Relaxed surfaces of InBi2Ga2Sb2Al (R3m)

Miller indices refer to the conventional cell with roughly a = 4.5 Å, c = 44.1 Å. A slab's termination, or an adsorbate's site, needn't be the most stable one. Unless it was free, the lattice is the bulk crystal's, which may come from another functional.

A (11-20) slab (5 Al, 10 Bi, 10 Ga, 5 In and 10 Sb atoms), relaxed in r2SCAN:
40
Lattice="7.7834 0 0 2.5945 14.6987 0 0 0 23.4475" pbc="T T F"
Sb 7.672 13.657 6.814
Bi 7.708 3.006 6.941
Bi 2.524 6.644 6.987
Sb 5.157 10.195 7.132
In 7.465 0.189 7.635
Ga 2.321 4.032 7.765
Ga 4.912 7.666 7.819
Al 7.507 11.225 7.843
In 6.626 14.571 9.314
Ga 6.653 3.706 9.395
Ga 1.439 7.397 9.417
Sb 3.984 13.594 9.431
Bi 4.037 2.805 9.479
Bi 6.628 6.46 9.523
Sb 9.212 10.084 9.537
Al 4.014 10.918 9.455
Bi 7.873 2.837 11.724
Ga 2.705 3.724 11.724
Bi 2.683 6.493 11.724
Ga 5.277 7.433 11.724
Sb 5.273 10.115 11.724
Al 7.87 10.938 11.724
Sb 7.837 13.624 11.724
In 2.699 14.615 11.724
Bi 6.628 6.46 13.925
Sb 9.212 10.084 13.911
Bi 4.037 2.805 13.968
Ga 1.439 7.397 14.031
Al 4.014 10.918 13.992
Sb 3.984 13.594 14.016
Ga 6.653 3.706 14.053
In 6.626 14.571 14.133
Ga 4.912 7.666 15.628
Al 7.507 11.225 15.604
Ga 2.321 4.032 15.682
In 7.465 0.189 15.812
Sb 5.157 10.195 16.316
Bi 7.708 3.006 16.506
Bi 2.524 6.644 16.461
Sb 7.672 13.657 16.634

A (1 0 -1 16) slab (5 Al, 10 Bi, 10 Ga, 5 In and 10 Sb atoms), relaxed in r2SCAN with the first 8 atoms held:
40
Lattice="4.4938 0 0 0 25.4333 0 0 0 23.682" pbc="T T F"
Bi 2.247 11.237 11.728
Ga 0 12.823 11.733
Bi 2.247 17.584 11.744
Ga 0 19.174 11.743
Sb 2.247 23.894 11.812
Al 0 -0.001 11.885
In 0 6.378 11.856
Sb 2.247 4.719 11.954
Bi 2.247 4.673 6.977
Bi 2.247 11.03 6.992
Sb 2.247 23.395 7.086
Sb 2.247 17.561 7.182
Ga 0 5.981 7.811
Ga 0 12.375 7.786
In 0 24.843 7.863
Al 0 18.785 7.977
Ga 2.247 9.712 9.415
Ga 2.247 16.079 9.411
In 2.247 3.235 9.532
Bi 0 8.104 9.508
Bi 0 14.471 9.507
Sb 0 20.832 9.648
Al 2.247 22.342 9.565
Sb 0 1.529 9.675
Bi 0 14.499 13.926
Sb 0 1.633 14.025
Bi 0 20.787 13.982
Ga 2.247 22.398 14.047
Al 2.247 3.154 14.149
Ga 2.247 16.102 14.067
Sb 0 7.982 14.206
In 2.247 9.692 14.273
Al 0 5.813 15.703
Ga 0 18.71 15.726
Ga 0 25.038 15.708
In 0 12.415 15.915
Sb 2.247 4.554 16.436
Bi 2.247 17.371 16.523
Bi 2.247 23.701 16.492
Sb 2.247 11.017 16.801

A (11-23) slab (5 Al, 10 Bi, 10 Ga, 5 In and 10 Sb atoms), relaxed in r2SCAN with the first 16 atoms held:
40
Lattice="7.7834 0 0 -1.2972 14.8695 0 0 0 25.151" pbc="T T F"
Sb 3.892 12.485 10.523
In 6.486 13.511 10.68
Bi 0 1.521 11.12
Ga 2.594 2.423 11.258
Bi 2.594 5.134 11.672
Ga 5.189 6.044 11.811
Sb 5.189 8.685 12.215
Al 0 9.505 12.34
Sb 0 12.145 12.744
In 2.594 13.172 12.901
Bi 3.892 1.181 13.341
Ga 6.486 2.083 13.479
Bi 6.486 4.794 13.893
Ga 1.297 5.705 14.032
Sb 1.297 8.345 14.436
Al 3.892 9.165 14.561
Bi 2.673 5.316 7.288
Sb 5.033 9.449 7.708
Ga 4.715 6.854 8.017
Sb -0.319 12.927 8.045
Bi 3.556 2.198 8.637
Al -0.421 10.359 8.611
In 2.125 14.059 8.915
Ga 6.025 2.868 9.508
Bi 6.604 5.52 9.474
Ga 1.473 6.347 9.477
Sb 1.35 8.977 10.053
Al 3.923 9.84 10.117
Sb 3.894 11.816 15.012
In 6.566 12.722 15.242
Bi 0.244 0.824 15.443
Ga 2.863 2.034 15.749
Ga 4.772 5.743 15.772
Al -0.412 9.229 16.254
Bi 2.375 4.645 16.403
Sb 5.013 8.153 16.792
In 2.133 12.712 16.969
Ga 6.034 0.641 17.189
Sb -0.271 11.476 17.649
Bi 3.564 0.57 18.076

A (01-12) slab (6 Al, 12 Bi, 12 Ga, 6 In and 12 Sb atoms), relaxed in r2SCAN with the first 16 atoms held:
48
Lattice="8.9875 0 0 0 14.9259 0 0 0 24.544" pbc="T T F"
Ga 0 6.923 11.087
Ga 4.494 6.923 11.087
In 2.247 14.249 11.062
In 6.741 14.249 11.062
Bi 2.247 2.192 11.569
Bi 6.741 2.192 11.569
Sb 0 9.554 11.551
Sb 4.494 9.554 11.551
Ga 0 2.865 13.005
Ga 4.494 2.865 13.005
Al 2.247 10.145 12.973
Al 6.741 10.145 12.973
Sb 2.247 12.776 13.437
Sb 6.741 12.776 13.437
Bi 0 5.565 13.481
Bi 4.494 5.565 13.481
Bi 4.527 3.214 7.441
Bi 8.951 3.203 7.472
Sb 2.25 10.42 7.602
Sb 6.747 10.409 7.618
In 3.64 0.511 7.731
In 0.783 0.483 7.797
Ga 3.263 8.106 8.08
Ga 5.788 8.079 8.127
Ga 2.259 3.461 9.046
Ga 6.727 3.349 9.064
Al 0.011 10.697 9.086
Al 4.492 10.834 9.094
Sb 8.961 13.385 9.586
Sb 4.521 13.48 9.569
Bi 6.75 6.096 9.722
Bi 2.235 6.161 9.699
Ga 2.286 5.95 14.994
Ga 6.691 6.131 15.024
In 4.461 13.24 15.052
In 0.041 13.406 15.056
Bi 4.505 1.272 15.316
Sb 2.241 8.656 15.251
Sb 6.735 8.93 15.428
Bi 0.001 1.52 15.471
Al 4.338 9.947 16.247
Al 0.142 9.957 16.23
Ga 2.388 2.608 16.365
Ga 6.611 2.637 16.35
Bi 2.947 4.981 17.517
Bi 6.046 5.01 17.505
Sb 0.775 12.135 17.56
Sb 3.692 12.112 17.592
